Relaxed structures from a DFT study of vanadium (V, which isn't a vacancy) on Si's site in Si (Fd-3m)

They can include metastable forms, forms that only their symmetry keeps from distorting, and reference structures, such as a clean host or a free molecule. Many lattices were held, and may come from another functional. Learned potentials proposed many of the starting structures, and made any amorphous part.

A supercell with the defect (215 Si and 1 V atoms, net moment 1 μB), relaxed in HSE06:
216
Lattice="16.3327 0 0 0 0 16.3327 0 -16.3327 0" pbc="T T T"
Si 0.681 -15.651 0.684
Si 6.13 -15.651 0.684
Si 11.565 -15.651 0.684
Si 3.405 -12.928 0.682
Si 8.846 -12.929 0.679
Si 14.289 -12.927 0.684
Si 0.682 -10.202 0.684
Si 6.125 -10.208 0.681
Si 11.568 -10.207 0.679
Si 3.404 -7.487 0.679
Si 8.847 -7.486 0.681
Si 14.289 -7.49 0.683
Si 0.682 -4.768 0.684
Si 6.126 -4.765 0.679
Si 11.567 -4.766 0.682
Si 3.406 -2.043 0.684
Si 8.843 -2.043 0.683
Si 14.29 -2.042 0.683
Si 4.767 -14.289 2.041
Si 10.205 -14.289 2.042
Si 15.651 -14.289 2.042
Si 2.043 -11.566 2.041
Si 7.486 -11.569 2.042
Si 12.928 -11.566 2.042
Si 4.764 -8.847 2.042
Si 10.208 -8.847 2.042
Si 15.652 -8.846 2.041
Si 2.044 -6.128 2.042
Si 7.485 -6.125 2.042
Si 12.929 -6.127 2.04
Si 4.767 -3.405 2.042
Si 10.205 -3.404 2.04
Si 15.652 -3.405 2.041
Si 2.043 -0.681 2.042
Si 7.487 -0.681 2.041
Si 12.928 -0.68 2.041
Si 3.406 -15.651 3.4
Si 8.841 -15.65 3.399
Si 14.29 -15.652 3.4
Si 0.682 -12.927 3.4
Si 6.125 -12.929 3.405
Si 11.566 -12.928 3.401
Si 3.404 -10.208 3.404
Si 8.846 -10.208 3.403
Si 14.289 -10.202 3.398
Si 0.683 -7.492 3.399
Si 6.125 -7.486 3.403
Si 11.568 -7.486 3.404
Si 3.405 -4.766 3.401
Si 8.846 -4.765 3.404
Si 14.29 -4.767 3.4
Si 0.681 -2.043 3.4
Si 6.131 -2.043 3.398
Si 11.566 -2.043 3.4
Si 2.043 -14.289 4.759
Si 7.486 -14.29 4.765
Si 12.929 -14.29 4.759
Si 4.764 -11.569 4.765
Si 10.207 -11.569 4.765
Si 15.654 -11.557 4.752
Si 2.043 -8.847 4.765
Si 7.486 -8.847 4.764
Si 12.929 -8.847 4.765
Si 4.764 -6.125 4.765
Si 10.208 -6.125 4.765
Si 15.65 -6.136 4.752
Si 2.043 -3.404 4.759
Si 7.486 -3.404 4.765
Si 12.927 -3.405 4.758
Si 4.776 -0.678 4.751
Si 10.198 -0.683 4.753
Si 15.652 -0.68 4.758
Si 0.682 -15.651 6.115
Si 6.125 -15.652 6.125
Si 11.554 -15.652 6.106
Si 3.402 -12.931 6.125
Si 8.847 -12.929 6.126
Si 14.291 -12.914 6.104
Si 0.681 -10.208 6.125
Si 6.125 -10.208 6.125
Si 11.568 -10.209 6.126
Si 3.403 -7.485 6.126
Si 8.847 -7.486 6.125
Si 14.291 -7.486 6.125
Si 0.681 -4.78 6.105
Si 6.124 -4.765 6.126
Si 11.57 -4.763 6.126
Si 3.419 -2.042 6.104
Si 8.847 -2.042 6.125
Si 14.289 -2.044 6.114
Si 4.762 -14.292 7.487
Si 10.209 -14.293 7.485
Si 15.653 -14.27 7.456
Si 2.041 -11.571 7.487
Si 7.485 -11.569 7.486
Si 12.932 -11.57 7.485
Si 4.764 -8.848 7.486
Si 10.207 -8.846 7.486
Si 15.652 -8.847 7.486
Si 2.04 -6.124 7.485
Si 7.486 -6.125 7.486
Si 12.93 -6.124 7.487
Si 4.763 -3.401 7.485
Si 10.209 -3.403 7.487
Si 15.647 -3.425 7.457
Si 2.062 -0.679 7.456
Si 7.486 -0.681 7.486
Si 12.909 -0.686 7.458
Si 3.401 -15.658 8.846
Si 8.847 -15.652 8.848
Si 14.24 -15.603 8.772
Si 0.675 -12.931 8.845
Si 6.124 -12.93 8.847
Si 11.565 -12.926 8.849
Si 3.403 -10.208 8.847
Si 8.845 -10.206 8.846
Si 14.291 -10.208 8.848
Si 0.681 -7.486 8.847
Si 6.126 -7.488 8.846
Si 11.568 -7.486 8.847
Si 3.407 -4.768 8.848
Si 8.847 -4.764 8.847
Si 14.293 -4.763 8.846
Si 0.73 -2.094 8.77
Si 6.125 -2.042 8.847
Si 11.57 -2.039 8.847
Si 2.041 -14.291 10.204
Si 7.485 -14.291 10.208
Si 12.926 -14.286 10.216
Si 4.766 -11.567 10.207
Si 10.205 -11.565 10.209
Si 15.652 -11.569 10.208
Si 2.042 -8.847 10.208
Si 7.486 -8.847 10.208
Si 12.929 -8.846 10.208
Si 4.768 -6.128 10.209
Si 10.207 -6.126 10.208
Si 15.652 -6.125 10.208
Si 2.046 -3.407 10.216
Si 7.486 -3.403 10.208
Si 12.932 -3.401 10.205
Si 4.764 -0.681 10.208
Si 10.208 -0.681 10.208
V 15.669 -0.666 10.191
Si 6.125 -15.653 11.569
Si 11.569 -15.657 11.572
Si 3.404 -12.928 11.567
Si 8.846 -12.93 11.57
Si 14.294 -12.928 11.572
Si 0.68 -10.208 11.569
Si 6.126 -10.207 11.569
Si 11.568 -10.207 11.57
Si 3.403 -7.486 11.57
Si 8.846 -7.486 11.569
Si 14.291 -7.486 11.569
Si 0.676 -4.764 11.573
Si 6.126 -4.764 11.57
Si 11.568 -4.765 11.567
Si 14.26 -2.073 11.631
Si 3.404 -2.038 11.571
Si 8.847 -2.042 11.569
Si 0.725 -15.607 11.652
Si 4.761 -14.293 12.929
Si 10.208 -14.292 12.93
Si 2.04 -11.571 12.93
Si 7.485 -11.568 12.93
Si 12.93 -11.569 12.93
Si 4.764 -8.847 12.93
Si 10.207 -8.846 12.93
Si 15.652 -8.847 12.93
Si 2.041 -6.125 12.93
Si 7.486 -6.125 12.93
Si 12.931 -6.123 12.93
Si 4.764 -3.403 12.93
Si 10.21 -3.401 12.93
Si 7.486 -0.681 12.93
Si 15.645 -14.27 12.962
Si 15.653 -3.419 12.955
Si 2.062 -0.688 12.961
Si 12.914 -0.679 12.955
Si 3.418 -15.652 14.311
Si 8.846 -15.652 14.291
Si 14.287 -15.651 14.302
Si 0.68 -12.914 14.311
Si 6.123 -12.93 14.289
Si 11.569 -12.93 14.291
Si 3.403 -10.209 14.29
Si 8.847 -10.208 14.291
Si 14.29 -10.207 14.291
Si 0.68 -7.487 14.291
Si 6.125 -7.486 14.291
Si 11.568 -7.485 14.29
Si 3.402 -4.764 14.291
Si 8.848 -4.764 14.29
Si 14.291 -4.777 14.308
Si 0.681 -2.046 14.302
Si 6.126 -2.042 14.291
Si 11.556 -2.042 14.308
Si 2.043 -14.29 15.656
Si 7.486 -14.29 15.651
Si 12.926 -14.289 15.659
Si 4.764 -11.568 15.651
Si 10.208 -11.569 15.651
Si 15.649 -11.558 15.664
Si 2.042 -8.847 15.651
Si 7.486 -8.847 15.652
Si 12.929 -8.846 15.651
Si 4.764 -6.125 15.651
Si 10.208 -6.125 15.651
Si 15.654 -6.134 15.661
Si 2.044 -3.406 15.659
Si 7.487 -3.404 15.651
Si 12.929 -3.404 15.656
Si 4.775 -0.683 15.663
Si 10.199 -0.679 15.661
Si 15.652 -0.681 15.657

A supercell with the defect (215 Si and 1 V atoms, net moment 3 μB), relaxed in HSE06:
216
Lattice="16.3327 0 0 0 0 16.3327 0 -16.3327 0" pbc="T T T"
Si 0.678 -15.65 0.674
Si 6.13 -15.655 0.675
Si 11.565 -15.651 0.677
Si 3.404 -12.926 0.675
Si 8.842 -12.927 0.674
Si 14.288 -12.927 0.676
Si 0.679 -10.205 0.677
Si 6.125 -10.206 0.682
Si 11.569 -10.208 0.678
Si 3.402 -7.485 0.682
Si 8.847 -7.486 0.68
Si 14.289 -7.482 0.674
Si 0.684 -4.768 0.677
Si 6.124 -4.763 0.681
Si 11.567 -4.765 0.681
Si 3.404 -2.042 0.679
Si 8.846 -2.042 0.68
Si 14.288 -2.042 0.678
Si 4.778 -14.281 2.028
Si 10.196 -14.291 2.029
Si 15.649 -14.289 2.037
Si 2.042 -11.564 2.038
Si 7.488 -11.567 2.04
Si 12.928 -11.568 2.041
Si 4.762 -8.845 2.043
Si 10.208 -8.848 2.041
Si 15.653 -8.835 2.03
Si 2.04 -6.124 2.043
Si 7.484 -6.124 2.042
Si 12.929 -6.126 2.04
Si 4.761 -3.4 2.044
Si 10.207 -3.401 2.042
Si 15.644 -3.414 2.031
Si 2.037 -0.677 2.039
Si 7.486 -0.679 2.042
Si 12.925 -0.681 2.038
Si 3.426 -15.656 3.38
Si 8.849 -15.652 3.401
Si 14.276 -15.639 3.393
Si 0.667 -12.915 3.393
Si 6.129 -12.926 3.403
Si 11.552 -12.933 3.385
Si 3.402 -10.206 3.404
Si 8.848 -10.208 3.402
Si 14.293 -10.191 3.384
Si 0.681 -7.485 3.401
Si 6.124 -7.486 3.403
Si 11.568 -7.487 3.402
Si 3.402 -4.764 3.402
Si 8.847 -4.763 3.402
Si 14.288 -4.767 3.403
Si 0.683 -2.061 3.384
Si 6.125 -2.042 3.401
Si 11.568 -2.04 3.404
Si 2.073 -14.254 4.732
Si 15.611 -0.711 4.735
Si 7.489 -14.29 4.762
Si 12.909 -14.28 4.751
Si 4.768 -11.564 4.764
Si 10.208 -11.569 4.763
Si 15.639 -11.547 4.75
Si 2.04 -8.847 4.765
Si 7.487 -8.845 4.762
Si 12.929 -8.848 4.763
Si 4.762 -6.125 4.764
Si 10.207 -6.126 4.764
Si 15.651 -6.127 4.763
Si 2.036 -3.405 4.769
Si 7.485 -3.401 4.766
Si 12.925 -3.408 4.763
Si 4.766 -0.676 4.769
Si 10.209 -0.678 4.766
Si 0.856 -15.828 5.948
Si 11.572 -15.654 6.126
Si 6.13 -15.649 6.127
Si 3.413 -12.916 6.138
Si 8.849 -12.93 6.125
Si 14.258 -12.896 6.075
Si 0.681 -10.21 6.125
Si 6.129 -10.205 6.125
Si 11.561 -10.202 6.127
Si 3.404 -7.486 6.124
Si 8.843 -7.483 6.123
Si 14.29 -7.487 6.125
Si 0.677 -4.769 6.127
Si 6.128 -4.768 6.122
Si 11.566 -4.767 6.127
Si 3.421 -2.061 6.123
Si 14.274 -2.053 6.141
Si 8.849 -2.042 6.125
V 15.734 -14.355 7.402
Si 4.769 -14.289 7.488
Si 10.211 -14.291 7.485
Si 7.488 -11.568 7.485
Si 12.925 -11.563 7.479
Si 2.055 -11.547 7.498
Si 4.776 -8.835 7.485
Si 10.202 -8.841 7.486
Si 15.651 -8.85 7.485
Si 2.042 -6.127 7.486
Si 7.486 -6.124 7.488
Si 12.929 -6.127 7.487
Si 4.774 -3.414 7.496
Si 10.198 -3.414 7.487
Si 15.65 -3.409 7.489
Si 2.069 -0.711 7.527
Si 7.489 -0.68 7.488
Si 12.911 -0.692 7.502
Si 8.851 -15.651 8.848
Si 6.128 -12.927 8.849
Si 11.579 -12.935 8.844
Si 3.421 -10.191 8.844
Si 8.849 -10.209 8.847
Si 14.294 -10.215 8.845
Si 0.68 -7.489 8.847
Si 6.131 -7.482 8.848
Si 11.569 -7.488 8.848
Si 8.844 -4.77 8.85
Si 11.553 -2.058 8.846
Si 14.271 -15.692 8.868
Si 3.413 -15.638 8.862
Si 0.729 -12.897 8.88
Si 3.401 -4.769 8.851
Si 14.287 -4.767 8.85
Si 0.665 -2.052 8.863
Si 6.129 -2.041 8.851
Si 2.054 -14.279 10.23
Si 7.487 -14.292 10.209
Si 12.93 -14.302 10.21
Si 4.764 -11.568 10.209
Si 10.213 -11.572 10.205
Si 15.66 -11.564 10.214
Si 12.933 -8.851 10.205
Si 2.042 -8.849 10.208
Si 7.488 -8.847 10.208
Si 4.766 -6.126 10.211
Si 10.208 -6.127 10.209
Si 15.651 -6.127 10.209
Si 2.042 -3.406 10.213
Si 7.488 -3.405 10.211
Si 12.928 -3.404 10.21
Si 4.767 -0.681 10.213
Si 10.208 -0.682 10.21
Si 15.636 -0.692 10.227
Si 0.679 -15.653 11.566
Si 6.128 -15.652 11.573
Si 11.564 -15.65 11.574
Si 3.421 -12.932 11.586
Si 8.85 -12.931 11.568
Si 14.294 -12.935 11.56
Si 0.678 -10.202 11.576
Si 6.127 -10.208 11.568
Si 11.572 -10.211 11.567
Si 3.404 -7.488 11.57
Si 8.849 -7.487 11.569
Si 14.291 -7.489 11.569
Si 0.679 -4.768 11.573
Si 6.125 -4.763 11.571
Si 11.568 -4.767 11.569
Si 14.292 -2.059 11.584
Si 3.402 -2.04 11.571
Si 8.847 -2.042 11.571
Si 4.776 -14.291 12.941
Si 10.204 -14.291 12.936
Si 15.653 -14.291 12.927
Si 2.042 -11.569 12.929
Si 7.489 -11.569 12.929
Si 12.934 -11.574 12.925
Si 4.765 -8.848 12.931
Si 10.21 -8.848 12.928
Si 15.653 -8.841 12.937
Si 2.043 -6.126 12.933
Si 7.487 -6.125 12.93
Si 12.929 -6.127 12.929
Si 4.764 -3.401 12.932
Si 10.208 -3.404 12.93
Si 15.652 -3.414 12.941
Si 2.04 -0.678 12.929
Si 7.486 -0.682 12.932
Si 12.928 -0.681 12.929
Si 3.404 -15.653 14.29
Si 8.845 -15.654 14.293
Si 14.29 -15.651 14.288
Si 0.68 -12.929 14.289
Si 6.131 -12.929 14.295
Si 11.57 -12.929 14.289
Si 3.402 -10.207 14.29
Si 8.85 -10.208 14.29
Si 14.291 -10.209 14.288
Si 0.682 -7.483 14.295
Si 6.125 -7.485 14.291
Si 11.57 -7.488 14.289
Si 3.404 -4.763 14.292
Si 8.846 -4.764 14.291
Si 14.289 -4.77 14.294
Si 0.682 -2.043 14.291
Si 6.125 -2.042 14.292
Si 11.567 -2.042 14.29
Si 2.042 -14.29 15.649
Si 4.767 -11.565 15.65
Si 15.652 -11.568 15.65
Si 12.93 -8.849 15.649
Si 15.65 -0.682 15.649
Si 7.488 -14.29 15.651
Si 12.929 -14.291 15.65
Si 10.209 -11.569 15.65
Si 2.042 -8.845 15.652
Si 7.486 -8.846 15.652
Si 4.763 -6.124 15.654
Si 10.207 -6.125 15.651
Si 15.651 -6.124 15.652
Si 2.041 -3.402 15.653
Si 7.484 -3.402 15.653
Si 12.927 -3.405 15.651
Si 4.763 -0.679 15.652
Si 10.206 -0.681 15.652
